Relaxed structures: amorphous SiO2/HfO2 with an oxide layer of 75% Ag and 25% Sc

Each slab has the added oxide between SiO2 below and HfO2 above. Learned potentials melted, quenched and relaxed it. DFT then relaxed only its middle, for up to 12 steps.

A slab (Ag6Hf24O102Sc2Si24), relaxed in r2SCAN:
158
Lattice="10.5 0 0 0 10.5 0 0 0 29" pbc="T T F"
O 7.008 1.477 5.471
O 7.602 4.289 5.504
O 7.91 9.407 5.556
O 3.692 1.853 5.671
O 8.846 6.849 5.729
O 3.615 4.779 5.771
O 2.352 7.379 5.847
O 5.194 10.15 5.875
O 0.074 8.82 6.079
Si 6.789 10.482 6.115
Si 7.038 2.917 6.241
O 2.514 9.981 6.173
Si 9.007 8.393 6.282
Si 3.836 0.393 6.425
Si 3.943 3.288 6.426
Si 7.943 5.652 6.376
Si 2.973 6.073 6.594
Si 1.629 8.667 6.567
O 6.534 6.389 6.688
O 5.534 3.272 6.781
O 1.665 5.462 7.345
O 8.116 2.613 7.407
O 4.109 6.675 7.6
O 2.869 3.189 7.655
O 8.678 5.124 7.74
O 6.96 10.434 7.736
O 8.649 8.45 7.88
O 3.984 0.674 8.03
O 0.127 3.354 7.959
Si 5.672 6.67 8.02
Si 1.584 4.051 8.123
O 1.655 8.47 8.193
Si 9.042 3.619 8.255
O 6.181 8.06 8.715
Si 7.398 9.168 8.656
O 5.913 5.393 8.988
Si 3.768 0.793 9.561
Si 1.591 9.335 9.561
O 1.796 4.192 9.725
O 2.256 0.294 9.774
O 8.785 3.53 9.854
O 0.067 9.731 9.925
O 3.914 2.309 10.024
O 8.027 9.266 10.147
O 4.903 10.395 10.297
O 2.476 8.367 10.454
Si 5.542 5.553 10.678
Si 9.481 9.027 10.867
O 4.167 6.514 11.036
O 10.194 7.592 11.199
Si 1.451 3.861 11.26
O 5.195 4.065 11.348
O 0.276 2.724 11.437
Si 9.133 3.085 11.39
Si 4.179 2.812 11.527
O 6.683 6.243 11.518
O 8.33 1.668 11.623
Si 3.337 7.788 11.659
O 0.933 5.251 11.845
Si 5.041 10.382 11.918
O 2.75 3.341 12.119
Si 0.619 6.759 12.31
O 9.21 9.786 12.299
O 4.582 1.428 12.361
O 4.221 9.015 12.351
O 6.572 10.229 12.367
Si 8.035 0.42 12.63
O 8.904 4.132 12.568
O 2.115 7.369 12.672
Ag 7.941 7.426 12.855
Ag 5.419 6.403 13.492
O 10.18 6.681 13.599
Ag 0.135 1.277 13.81
O 8.139 0.805 14.181
Hf 9.288 4.863 14.469
O 7.627 6.022 14.736
O 0.114 3.331 15.085
O 7.947 3.461 15.23
Ag 2.407 3.918 15.23
Ag 9.988 8.357 15.17
Ag 6.925 8.043 15.457
Sc 7.195 1.702 15.645
O 5.315 2.993 15.653
O 5.054 6.259 15.65
O 0.079 0.361 15.949
Sc 6.494 4.731 15.886
O 10.075 6.013 16.02
O 5.592 9.629 16.047
Hf 0.159 2.343 16.858
O 2.18 2.373 17.186
O 2.774 5.224 17.24
O 8.691 1.425 17.315
O 6.232 1.395 17.36
Hf 4.642 2.602 17.493
O 7.901 4.896 17.484
Hf 4.387 6.391 17.482
Si 4.841 9.727 17.454
O 8.693 8.186 17.558
Hf 9.796 10.027 17.648
O 3.887 0.578 17.663
O 5.328 4.571 17.708
O 3.788 8.393 17.662
Hf 9.635 5.935 17.878
O 0.899 8.97 17.914
O 0.163 4.104 18.088
O 0.382 1.053 18.61
O 6.005 6.718 18.749
O 5.933 9.624 18.697
Hf 2.292 1.155 18.969
Hf 7.367 1.411 19.019
Hf 1.907 4.758 18.954
O 0.773 6.486 19.013
Hf 6.852 4.644 19.147
Hf 2.172 8.125 19.084
Hf 7.32 8.191 19.078
O 5.819 2.804 19.28
O 3.066 3 19.487
O 3.29 6.383 19.491
O 8.492 10.061 19.45
O 8.329 3.068 19.576
O 8.418 6.4 19.591
O 2.959 9.899 19.676
O 1.991 1.225 21.2
O 7.241 1.207 21.2
O 1.992 4.718 21.194
O 7.241 4.708 21.194
O 1.991 8.227 21.197
O 7.241 8.211 21.198
O 4.521 1.216 21.393
O 9.771 1.218 21.396
O 4.52 4.715 21.39
O 9.771 4.715 21.396
O 4.52 8.219 21.392
O 9.769 8.22 21.397
Hf 3.405 2.966 21.679
Hf 8.656 2.965 21.681
Hf 3.409 6.467 21.675
Hf 8.659 6.465 21.681
Hf 3.404 9.968 21.682
Hf 8.655 9.967 21.684
Hf 0.741 1.22 22.787
Hf 5.99 1.211 22.784
Hf 0.746 4.718 22.782
Hf 5.993 4.71 22.78
Hf 0.743 8.221 22.784
Hf 5.992 8.211 22.783
O 2.042 6.471 23.148
O 2.039 2.974 23.155
O 4.844 2.964 23.207
O 7.286 2.959 23.152
O 10.096 2.97 23.212
O 4.848 6.464 23.204
O 7.29 6.455 23.153
O 10.101 6.47 23.207
O 2.037 9.972 23.157
O 4.843 9.964 23.21
O 7.285 9.956 23.158
O 10.094 9.973 23.213

A slab (Ag6Hf24O102Sc2Si24), relaxed in r2SCAN:
158
Lattice="10.5 0 0 0 10.5 0 0 0 29" pbc="T T F"
O 0.666 5.363 5.447
O 9.705 2.914 5.529
O 2.442 7.147 5.816
O 4.953 0.424 5.887
O 10.183 0.298 5.956
O 7.594 1.298 5.967
O 0.193 8.203 6.053
O 2.316 9.972 6.053
Si 9.18 1.547 6.305
Si 10.303 4.247 6.262
O 4.221 5.457 6.295
Si 0.956 6.766 6.27
O 5.508 2.968 6.422
O 4.506 8.368 6.515
Si 0.749 9.684 6.519
Si 6.073 1.426 6.569
O 6.653 5.391 6.56
Si 3.874 9.891 6.59
O 9.153 5.271 6.721
Si 3.725 6.947 6.752
Si 5.353 4.503 6.939
O 0.578 3.699 7.583
Si 7.882 5.614 7.566
O 9.308 1.839 7.904
O 0.909 6.389 7.869
O 6.154 0.969 8.135
O 7.91 7.113 8.216
O 0.769 9.697 8.152
O 3.804 10.355 8.154
O 3.369 6.848 8.349
O 5.13 4.514 8.561
Si 10.492 2.656 8.679
O 7.689 4.542 8.787
Si 4.909 0.551 9.104
O 1.204 1.643 9.057
Si 2.011 6.292 9.055
Si 0.93 0.088 9.501
Si 6.318 4.682 9.647
O 2.233 4.825 9.751
Si 7.669 7.111 9.865
O 4.44 1.818 9.986
O 9.94 3.416 9.978
O 5.394 9.915 10.127
O 6.337 6.212 10.202
O 10.021 0.045 10.279
O 1.517 7.251 10.262
O 7.51 8.541 10.536
O 2.057 10.13 10.554
O 8.907 6.452 10.667
O 6.253 3.591 10.809
O 7.639 0.584 10.993
Si 6.681 9.797 11.067
Si 5.01 2.653 11.256
Si 2.441 4.388 11.303
Si 9.162 0.472 11.577
Si 10.156 3.328 11.576
O 3.827 3.683 11.662
O 1.26 3.448 11.858
Si 1.586 7.149 11.874
O 9.568 1.954 12.123
O 2.49 5.795 12.167
Si 9.263 6.157 12.22
Si 2.24 10.027 12.183
O 9.467 4.561 12.331
O 5.49 1.78 12.51
O 0.135 6.948 12.529
O 2.261 8.418 12.541
O 3.73 10.498 12.469
O 6.171 9.671 12.619
O 9.271 9.979 12.813
O 1.243 0.358 13.072
Si 5.112 0.325 13.159
O 8.175 6.556 13.352
Ag 4.12 5.633 13.673
Ag 7.974 8.706 14.113
O 7.415 3.511 14.22
Sc 10.301 0.322 14.454
O 5.102 0.378 14.746
Hf 7.329 5.335 14.802
O 10.229 2.316 15.042
O 1.052 5.368 15.108
O 5.564 5.853 15.13
O 8.269 0.417 15.232
O 3.472 3.616 15.213
Hf 1.406 3.492 15.436
Ag 0.666 7.453 15.505
O 2.508 1.275 15.725
Hf 8.221 2.484 15.725
O 0.65 9.617 15.899
Hf 4.387 2.068 16.011
Ag 3.058 6.14 16.13
O 6.376 1.918 16.296
Sc 6.603 10.348 16.326
O 8.156 4.631 16.468
O 3.263 8.48 16.648
Hf 2.304 10.22 16.877
O 6.364 8.359 17.058
O 1.039 3.514 17.293
O 4.576 0.132 17.387
O 8.343 2.574 17.857
O 4.353 2.758 17.949
O 7.923 10.232 17.887
Hf 4.614 8.237 18.105
O 4.31 6.244 18.2
O 8.461 6.505 18.391
O 2.252 1.115 18.519
Hf 8.165 4.542 18.516
Hf 7.817 8.352 18.745
Hf 0.956 2.603 19.035
Hf 4.404 4.463 18.964
Ag 1.052 9.18 19.028
Hf 4.311 0.893 19.248
Hf 8.167 1.151 19.243
Ag 0.205 6.461 19.299
O 3.232 9.362 19.324
O 10.113 1.227 19.388
O 9.843 4.087 19.524
O 6.351 4.288 19.456
O 6.167 1.174 19.573
O 2.609 3.922 19.615
O 6.071 8.849 19.563
O 9.531 9.014 19.551
O 0.971 2.527 21.18
O 4.474 2.525 21.175
O 7.973 2.529 21.174
O 0.98 7.778 21.161
O 4.474 7.776 21.172
O 7.973 7.779 21.165
O 0.979 5.053 21.364
O 4.477 5.052 21.365
O 7.977 5.056 21.363
O 0.978 10.308 21.358
O 4.479 10.304 21.371
O 7.976 10.306 21.366
Hf 9.727 9.193 21.644
Hf 2.728 3.937 21.658
Hf 6.227 3.939 21.654
Hf 9.726 3.941 21.659
Hf 2.726 9.19 21.65
Hf 6.227 9.191 21.656
Hf 0.98 6.53 22.748
Hf 0.976 1.272 22.759
Hf 4.478 1.276 22.76
Hf 7.977 1.277 22.758
Hf 4.478 6.523 22.755
Hf 7.978 6.528 22.75
O 2.726 2.569 23.134
O 6.225 2.57 23.129
O 9.72 2.573 23.136
O 2.721 7.821 23.125
O 6.23 7.819 23.128
O 9.728 7.824 23.115
O 2.723 0.127 23.179
O 6.23 0.127 23.186
O 9.729 0.129 23.176
O 2.729 5.379 23.18
O 6.228 5.377 23.178
O 9.729 5.384 23.178

A slab (Ag6Hf24O102Sc2Si24), relaxed in r2SCAN:
158
Lattice="10.5 0 0 0 10.5 0 0 0 29" pbc="T T F"
O 9.567 7.525 5.413
O 6.724 8.22 5.392
O 1.742 6.793 5.869
O 4.538 7.1 5.913
Si 8.147 7.855 6.181
Si 5.357 8.448 6.33
Si 0.199 6.823 6.391
O 7.968 3.675 6.562
O 10.166 5.298 6.641
Si 3.17 6.574 6.641
O 4.016 9.436 6.672
O 5.403 3.307 6.842
O 6.979 1.038 6.854
O 3.407 5.007 6.893
O 7.877 6.436 7.026
O 8.493 9.266 6.963
Si 6.842 2.643 7.19
Si 8.683 5.002 7.247
O 6.141 8.973 7.687
Si 7.304 10.127 7.675
Si 4.506 4.257 7.808
O 0.11 7.643 7.793
O 3.148 7.397 8.046
Si 3.329 9.028 8.121
O 1.824 9.548 8.37
O 5.345 5.358 8.722
O 6.963 2.756 8.8
O 3.683 3.305 8.82
O 8.854 4.557 8.821
Si 0.592 8.653 8.957
O 7.638 0.006 9.201
O 9.391 1.949 9.447
O 4.172 9.455 9.436
O 10.077 9.801 9.441
Si 8.359 3.189 9.543
Si 9.042 0.438 9.943
O 1.771 5.058 9.956
Si 3.046 4.049 10.2
Si 5.543 5.836 10.242
O 0.901 7.601 10.213
O 5.35 7.421 10.431
O 7.057 5.689 10.722
Si 4.694 8.834 10.811
O 4.302 4.943 10.91
Si 0.832 6.087 10.887
O 8.247 3.504 11.103
O 9.746 5.728 11.099
O 2.608 2.956 11.284
O 5.734 9.942 11.435
O 8.876 0.531 11.536
Si 8.309 5.06 11.608
Ag 7.686 8.295 11.736
O 3.569 8.492 11.927
O 2.644 0.383 11.956
O 4.744 1.86 12.326
Si 3.087 1.892 12.411
O 1.53 5.943 12.354
Si 5.576 0.509 12.706
Si 3.133 9.688 12.944
Si 8.658 0.977 13.122
Ag 4.531 5.114 13.098
O 7.951 5.167 13.117
O 7.01 0.874 13.3
O 9.161 2.445 13.607
Ag 9.717 8.057 13.678
O 4.537 10.18 13.694
O 7.464 7.795 13.781
O 2.46 2.106 13.851
Si 1.252 5.551 13.936
O 10.319 4.808 14.022
O 2.022 9.282 13.983
O 9.398 10.383 14.002
O 1.098 6.998 14.645
O 2.452 4.779 14.674
Si 9.491 3.58 14.762
O 5.465 5.802 14.838
Sc 7.402 6.068 14.838
Si 1.81 8.326 15.295
Ag 5.386 8.273 15.271
Ag 7.947 9.457 15.446
O 8.153 3.981 15.605
Hf 2.39 2.893 15.716
O 0.169 3.089 15.799
Ag 10.472 0.689 15.905
O 4.239 3.11 15.947
O 3.18 8.12 16.078
O 0.546 8.924 16.095
Sc 4.454 5.028 16.313
O 7.475 7.432 16.466
O 1.78 1.816 17.372
O 2.081 4.445 17.576
O 5.955 4.441 17.596
O 4.687 6.567 17.606
O 9.223 2.027 17.743
Hf 7.604 3.37 17.785
O 9.046 9.836 17.789
O 9.23 4.59 17.873
O 5.616 9.342 17.977
O 2.228 9.774 17.995
Hf 0.388 3.243 18.067
Hf 0.426 8.733 18.107
Hf 7.534 8.412 18.177
Hf 3.708 8.286 18.263
O 1.768 7.258 18.402
O 9.47 7.433 18.604
O 7.085 1.684 18.892
O 4.028 1.617 19.131
Hf 9.082 0.689 19.317
Hf 2.257 0.784 19.283
Hf 2.33 5.558 19.33
Hf 5.489 5.63 19.293
Hf 5.552 0.414 19.378
Hf 8.968 5.748 19.449
O 7.146 6.87 19.394
O 0.446 1.892 19.59
O 7.416 4.343 19.746
O 3.924 4.401 19.831
O 0.426 4.707 19.767
O 3.891 6.963 19.813
O 0.274 9.826 19.801
O 3.868 9.674 19.885
O 7.465 9.789 19.863
O 2.132 0.389 21.486
O 5.644 0.39 21.483
O 9.137 0.396 21.483
O 2.14 5.639 21.478
O 5.635 5.641 21.48
O 9.136 5.644 21.478
O 2.138 3.109 21.674
O 5.637 3.111 21.67
O 9.137 3.116 21.678
O 2.135 8.361 21.675
O 5.636 8.363 21.68
O 9.136 8.366 21.674
Hf 0.388 4.228 21.961
Hf 3.887 4.227 21.961
Hf 7.386 4.23 21.96
Hf 0.386 9.481 21.967
Hf 3.886 9.476 21.966
Hf 7.386 9.482 21.968
Hf 2.136 1.642 23.069
Hf 5.638 1.644 23.065
Hf 9.136 1.643 23.069
Hf 2.135 6.889 23.064
Hf 5.635 6.89 23.067
Hf 9.135 6.894 23.062
O 0.384 0.348 23.444
O 3.889 0.347 23.435
O 7.391 0.349 23.443
O 0.388 5.597 23.432
O 3.887 5.595 23.436
O 7.385 5.598 23.435
O 0.388 2.791 23.492
O 3.887 2.789 23.491
O 7.384 2.792 23.49
O 0.384 8.039 23.491
O 3.883 8.037 23.494
O 7.386 8.04 23.493

A slab (Ag6Hf24O102Sc2Si24), relaxed in r2SCAN:
158
Lattice="10.5 0 0 0 10.5 0 0 0 28" pbc="T T F"
O 8.241 4.316 5.162
O 5.349 4.508 5.294
O 0.232 5.026 5.281
O 10.277 2.437 5.683
O 2.716 5.594 5.695
O 0.695 7.567 5.751
Si 9.689 3.949 5.867
O 0.072 10.287 5.93
Si 6.854 4.629 5.976
O 8.18 1.117 6.124
Si 1.188 6.043 6.099
O 2.595 9.152 6.11
Si 3.985 4.705 6.22
O 5.634 1.477 6.343
Si 0.996 9.025 6.418
Si 9.772 1.103 6.482
O 3.477 3.138 6.458
O 6.851 6.189 6.486
O 5.046 8.304 6.923
Si 7.044 1.832 7.038
O 6.988 3.467 7.128
Si 4.295 1.884 7.156
Si 3.743 9.258 7.26
Si 5.669 6.847 7.426
O 3.729 0.395 7.473
O 9.613 4.097 7.495
O 4.532 5.652 7.47
O 0.929 5.877 7.71
O 0.747 9.041 8.029
O 9.845 1.242 8.133
O 7.288 1.22 8.534
O 4.702 2.615 8.54
Si 10.188 5.199 8.533
O 3.22 8.6 8.653
O 8.946 6.193 8.817
O 8.539 9.36 8.771
O 6.398 7.083 8.851
Si 8.634 0.406 8.985
O 6.317 4.644 9.065
Si 1.772 8.969 9.335
Si 7.353 5.894 9.398
Si 4.934 3.895 9.52
O 0.516 4.431 9.696
O 3.41 4.541 9.666
Ag 9.672 8.292 10.223
O 1.988 10.405 10.169
Si 1.974 4.101 10.33
O 1.378 7.822 10.37
O 8.678 0.683 10.619
O 2.111 2.51 10.561
O 7.472 5.609 10.991
O 5.401 3.728 11.121
Ag 3.305 7.254 11.243
Si 2.244 1.062 11.254
O 7.878 2.974 11.467
Si 6.892 4.24 11.707
O 1.9 4.935 11.722
Si 7.909 1.399 11.82
O 3.685 1.027 12.065
O 6.403 0.955 12.335
O 1.092 1.05 12.431
O 5.066 6.816 12.449
O 9.784 5.375 12.549
Si 0.817 5.374 12.864
O 4.821 9.378 12.9
Si 4.957 0.484 12.969
Ag 4.22 4.581 12.955
O 10.389 9.332 13.037
O 8.917 1.111 13.098
Si 10.387 0.444 13.335
O 6.838 4.562 13.277
O 1.241 6.949 13.354
Si 4.979 7.905 13.61
Sc 8.442 5.659 13.978
Si 0.274 8.093 14.036
O 1.352 4.575 14.153
Ag 2.338 2.566 14.482
O 4.793 0.918 14.558
Ag 7.457 2.671 14.634
O 3.689 7.642 14.62
O 9.451 7.391 14.726
O 6.104 8.014 14.803
Ag 2.603 10.174 14.753
O 0.262 0.722 14.882
O 9.203 4.346 15.069
O 3.938 4.601 15.093
Sc 2.499 6.009 15.051
O 1.061 8.561 15.396
O 0.883 5.971 16.527
Hf 5.014 7.702 16.471
O 6.012 2.739 16.58
O 6.05 5.941 16.629
Hf 4.803 1.052 16.692
O 8.731 2.439 16.711
O 3.444 2.53 16.696
O 0.765 2.736 16.719
O 3.981 9.602 16.685
O 9.151 9.636 16.733
Hf 10.137 0.999 16.803
O 8.801 6.174 16.837
Hf 10.07 7.759 16.757
Hf 4.778 4.366 16.912
Hf 10.025 4.351 16.86
O 3.498 6.279 16.851
O 6.449 0.618 17.848
O 6.473 8.098 17.884
O 1.243 0.67 18.049
O 1.175 8.067 18.062
Hf 7.423 2.614 18.212
Hf 2.154 2.652 18.234
Hf 7.396 6.109 18.21
Hf 2.123 6.18 18.294
Hf 2.617 9.573 18.275
Hf 7.782 9.61 18.264
O 6.338 4.34 18.499
O 1.087 4.424 18.518
O 3.602 4.322 18.623
O 8.842 4.283 18.604
O 3.749 0.88 18.653
O 8.923 0.885 18.714
O 8.935 7.871 18.7
O 3.68 7.871 18.752
O 2.508 2.617 20.338
O 7.758 2.611 20.339
O 2.507 6.112 20.338
O 7.757 6.115 20.338
O 2.506 9.611 20.337
O 7.756 9.613 20.339
O 5.036 2.612 20.536
O 10.288 2.612 20.534
O 5.036 6.114 20.533
O 10.286 6.108 20.535
O 5.037 9.613 20.535
O 10.284 9.611 20.535
Hf 3.924 0.862 20.819
Hf 9.173 0.862 20.821
Hf 3.922 4.363 20.821
Hf 9.173 4.36 20.821
Hf 3.922 7.863 20.82
Hf 9.172 7.859 20.82
Hf 1.26 2.611 21.924
Hf 6.51 2.612 21.925
Hf 1.26 6.109 21.924
Hf 6.508 6.113 21.923
Hf 1.259 9.61 21.922
Hf 6.511 9.612 21.925
O 0.115 0.862 22.347
O 2.557 0.864 22.29
O 5.364 0.862 22.35
O 7.807 0.865 22.296
O 2.556 4.365 22.297
O 5.363 4.364 22.348
O 7.804 4.363 22.293
O 0.115 7.86 22.345
O 2.557 7.862 22.295
O 5.365 7.865 22.347
O 7.808 7.862 22.297
O 0.113 4.36 22.351

A slab (Ag6Hf24O102Sc2Si24), relaxed in r2SCAN:
158
Lattice="10.5 0 0 0 10.5 0 0 0 28" pbc="T T F"
O 6.974 1.133 5.061
O 4.211 0.313 5.242
O 1.548 0.157 5.285
O 9.504 0.503 5.251
O 8.792 3.213 5.251
Si 8.408 1.641 5.65
O 10.424 8.464 5.779
Si 5.689 0.572 5.912
O 9.564 5.928 5.899
Si 0.152 10.073 5.945
Si 2.854 0.858 5.957
O 3.076 2.492 6.032
Si 8.686 4.574 6.196
O 7.142 5.053 6.178
O 6.045 9.573 6.406
Si 9.586 7.378 6.676
O 4.683 4.481 6.795
O 8.088 7.968 6.775
O 5.433 1.809 6.948
Si 4.251 2.934 7.094
Si 5.97 5.375 7.242
O 8.391 1.663 7.285
O 5.741 6.997 7.321
Si 6.633 8.383 7.319
O 2.651 0.529 7.568
O 0.504 2.255 7.623
O 0.215 10.229 7.58
O 9.149 4.119 7.69
Si 9.465 2.589 8.086
Si 1.196 0.878 8.202
O 10.138 7.206 8.21
O 3.826 2.789 8.634
O 6.43 4.784 8.677
O 6.766 9.087 8.761
O 9.327 2.261 9.652
O 1.216 0.753 9.783
O 6.967 1.064 9.837
Si 10.488 7.197 9.761
O 0.775 8.572 10.021
Si 6.73 9.973 10.131
Si 3.727 3.04 10.23
O 0.925 5.953 10.178
Si 6.368 4.559 10.264
Si 8.033 2.027 10.596
O 2.386 3.834 10.648
O 9.089 7.134 10.567
O 4.908 4.058 10.705
Si 1.143 9.948 10.74
O 7.403 3.474 10.824
O 5.287 9.864 10.88
O 3.877 1.626 10.991
O 6.762 5.928 11.015
O 7.982 9.59 11.11
Si 1.879 5.243 11.292
O 2.657 9.754 11.26
Si 4.018 0.115 11.593
O 3.061 6.271 11.714
Si 8.126 6.517 11.688
O 0.019 10.236 11.844
O 8.455 1.403 12.041
Si 8.939 10.321 12.246
O 8.951 5.42 12.537
O 1.006 4.881 12.608
O 7.547 7.585 12.744
Ag 4.663 5.96 12.966
Ag 2.396 7.971 13.081
O 4.058 0.096 13.181
Si 10.317 5.631 13.444
O 0.164 7.171 13.736
O 8.855 9.857 13.76
Ag 6.773 1.333 14.192
Si 7.11 7.293 14.265
O 6.256 5.891 14.358
O 6.106 8.537 14.649
O 1.716 2 14.664
O 1.691 9.421 14.665
Ag 7.538 4.032 14.751
O 10.072 4.742 14.759
Hf 2.963 0.515 14.873
Ag 4.468 3.922 14.95
Sc 10.219 8.853 14.959
O 4.79 1.581 15.169
O 8.873 2.239 15.21
Ag 3.295 6.675 15.215
O 8.373 7.268 15.278
Hf 0.327 3.057 15.539
Si 5.81 8.964 16.166
O 9.665 10.116 16.566
O 6.411 10.404 16.641
O 4.337 8.483 16.653
O 3.282 0.301 16.89
O 1.242 4.266 16.886
Hf 8.565 1.303 17.007
O 3.912 3.258 16.988
O 10.453 7.78 16.953
O 6.811 2.441 17.204
O 6.744 8.048 17.198
Hf 4.916 1.534 17.257
O 10.298 2.2 17.311
O 3.267 5.991 17.291
Hf 8.534 6.806 17.296
O 7.039 5.446 17.494
Hf 1.277 6.292 17.682
Sc 5.182 6.574 17.801
O 9.784 5.457 17.995
Hf 10.299 9.371 18.46
Hf 3.224 9.466 18.573
O 8.457 0.049 18.742
Hf 0.076 3.678 18.721
Hf 6.702 3.829 18.707
Hf 3.266 4.089 18.689
O 1.446 10.35 18.698
O 5.029 0.015 18.819
Hf 6.752 9.447 18.821
O 1.735 7.888 18.934
O 8.574 7.934 19.019
O 5.057 2.612 19.146
O 8.584 2.968 19.114
O 5.042 5.108 19.056
O 1.766 2.673 19.195
O 5.099 7.98 19.195
O 1.57 5.207 19.26
O 3.35 3.844 20.795
O 6.862 3.842 20.797
O 10.358 3.844 20.798
O 3.354 9.091 20.79
O 6.862 9.091 20.791
O 10.357 9.092 20.791
O 3.353 1.315 20.989
O 6.858 1.314 20.987
O 10.355 1.315 20.992
O 3.356 6.564 20.99
O 6.854 6.562 20.986
O 10.354 6.563 20.99
Hf 1.604 2.431 21.281
Hf 5.105 2.428 21.274
Hf 8.607 2.432 21.279
Hf 1.604 7.678 21.272
Hf 5.106 7.678 21.275
Hf 8.605 7.68 21.273
Hf 3.354 5.092 22.381
Hf 6.855 5.095 22.381
Hf 10.354 5.093 22.383
Hf 3.354 10.339 22.376
Hf 6.857 10.343 22.377
Hf 10.355 10.34 22.378
O 5.102 3.797 22.745
O 1.607 9.043 22.746
O 5.106 9.046 22.745
O 8.608 9.046 22.748
O 1.604 0.986 22.807
O 5.106 0.988 22.799
O 8.604 0.989 22.806
O 1.607 3.796 22.757
O 8.61 3.798 22.756
O 1.603 6.24 22.804
O 5.106 6.24 22.807
O 8.601 6.241 22.804

A slab (Ag6Hf24O102Sc2Si24), relaxed in r2SCAN:
158
Lattice="10.5 0 0 0 10.5 0 0 0 29" pbc="T T F"
O 3.003 5.303 5.451
O 2.218 7.992 5.484
O 0.328 6.162 5.684
O 0.389 10.054 5.721
O 3.007 0.001 6.014
O 3.948 2.685 6.005
Si 1.937 6.441 5.989
O 8.006 0.011 6.142
O 5.602 4.932 6.231
O 9.13 8.247 6.21
Si 1.809 9.397 6.247
Si 4.059 4.326 6.297
O 8.254 5.712 6.449
Si 9.46 9.825 6.505
Si 9.542 6.713 6.562
Si 3.913 1.186 6.724
O 5.473 0.71 6.88
Si 6.841 5.403 7.229
Si 6.946 0.243 7.386
O 2.064 6.485 7.614
O 3.537 4.511 7.778
O 1.465 8.93 7.809
O 9.767 10.467 7.995
O 6.519 6.773 8.052
O 10.076 6.903 8.089
O 3.166 1.264 8.169
O 7.665 1.368 8.337
O 7.048 4.171 8.284
O 6.835 9.361 8.256
Si 1.074 7.456 8.45
Si 9.141 1.09 9.011
Si 6.793 7.977 9.111
O 10.055 2.446 9.247
Si 3.699 3.881 9.279
Si 3.631 1.059 9.681
O 2.149 3.645 9.69
O 4.43 2.477 9.803
Si 6.488 4.33 9.814
O 4.924 4.816 9.87
O 4.516 10.248 9.893
O 1.156 7.373 10.028
O 8.084 7.912 10.072
O 5.516 7.958 10.118
Si 0.604 3.35 10.204
O 0.119 4.88 10.416
O 8.889 0.518 10.516
O 2.405 0.908 10.663
O 7.461 5.329 10.672
O 6.881 3.094 10.885
Si 4.732 9.06 11.013
Si 0.584 6.279 11.095
Ag 6.227 1.198 11.646
O 0.741 2.574 11.615
O 3.353 8.412 11.614
Si 8.367 7.688 11.657
O 9.75 6.86 11.791
Si 7.612 4.228 11.936
Si 9.385 0.048 11.988
Si 1.542 1.21 11.987
O 0.494 10.449 12.027
O 1.872 6.16 12.086
O 5.569 9.73 12.201
O 8.687 9.139 12.313
O 8.953 3.85 12.606
O 4.51 6.335 12.576
Si 3.097 7.131 12.603
O 7.146 7.161 12.595
O 6.459 4.662 13.006
O 8.932 1.028 13.197
Si 5.982 6.198 13.247
O 2.34 1.239 13.352
Ag 9.642 5.308 14.001
Ag 6.598 9.948 14.04
O 2.698 7.557 14.12
Ag 3.757 2.402 14.274
Ag 1.842 9.695 14.291
Si 9.197 1.064 14.821
O 5.843 6.508 14.811
O 10.366 7.172 14.805
O 10.355 0.053 15.284
O 9.385 2.601 15.339
O 5.136 3.514 15.296
O 7.696 0.672 15.457
Ag 8.445 7.926 15.546
Sc 6.874 2.679 15.749
Hf 1.524 6.901 15.686
O 1.144 4.889 15.803
Hf 5.261 5.285 16.306
O 7.213 4.463 16.488
Hf 0.36 3.357 16.646
O 3.386 6.046 16.756
O 1.365 1.66 16.964
O 1.462 8.454 16.977
O 9.003 9.288 17.309
Hf 0.37 10.272 17.316
O 6.282 1.796 17.43
O 6.2 6.543 17.642
Sc 7.579 0.209 17.771
O 9.317 1.25 17.771
O 9.316 6.714 17.83
O 9.595 3.998 18.049
O 4.734 4.11 18.2
Hf 7.938 5.359 18.153
O 1.811 3.696 18.356
Hf 2.958 5.302 18.546
O 2.13 10.425 18.456
O 4.101 8.774 18.832
Hf 2.23 1.814 18.973
O 7.123 9.125 18.988
O 1.512 6.561 19.072
Hf 8.972 8.175 19.078
Hf 2.149 8.487 19.137
Hf 5.764 2.675 19.179
Hf 5.663 7.719 19.226
Hf 9.113 2.493 19.326
O 0.19 9.168 19.297
O 7.455 3.843 19.427
O 7.488 1.286 19.694
O 4.112 1.587 19.696
O 0.438 1.597 19.803
O 4.193 6.303 19.792
O 7.584 6.636 19.781
O 2.291 2.564 21.38
O 5.788 2.564 21.376
O 9.289 2.566 21.377
O 2.292 7.811 21.363
O 5.795 7.815 21.362
O 9.298 7.812 21.361
O 2.293 0.036 21.567
O 5.792 0.038 21.571
O 9.294 0.038 21.565
O 2.295 5.282 21.563
O 5.793 5.285 21.555
O 9.293 5.284 21.561
Hf 0.545 6.399 21.843
Hf 4.043 6.401 21.842
Hf 7.544 6.402 21.841
Hf 0.543 1.153 21.859
Hf 4.042 1.153 21.863
Hf 7.544 1.153 21.86
Hf 9.295 9.061 22.948
Hf 2.293 3.817 22.961
Hf 5.792 3.82 22.956
Hf 9.291 3.818 22.959
Hf 2.293 9.06 22.951
Hf 5.794 9.062 22.953
O 0.539 2.519 23.334
O 4.044 2.522 23.337
O 7.541 2.524 23.332
O 0.543 7.763 23.319
O 4.046 7.768 23.314
O 7.546 7.769 23.314
O 0.543 4.962 23.377
O 4.044 4.966 23.377
O 7.54 4.968 23.375
O 0.543 10.205 23.381
O 4.04 10.209 23.386
O 7.546 10.21 23.381
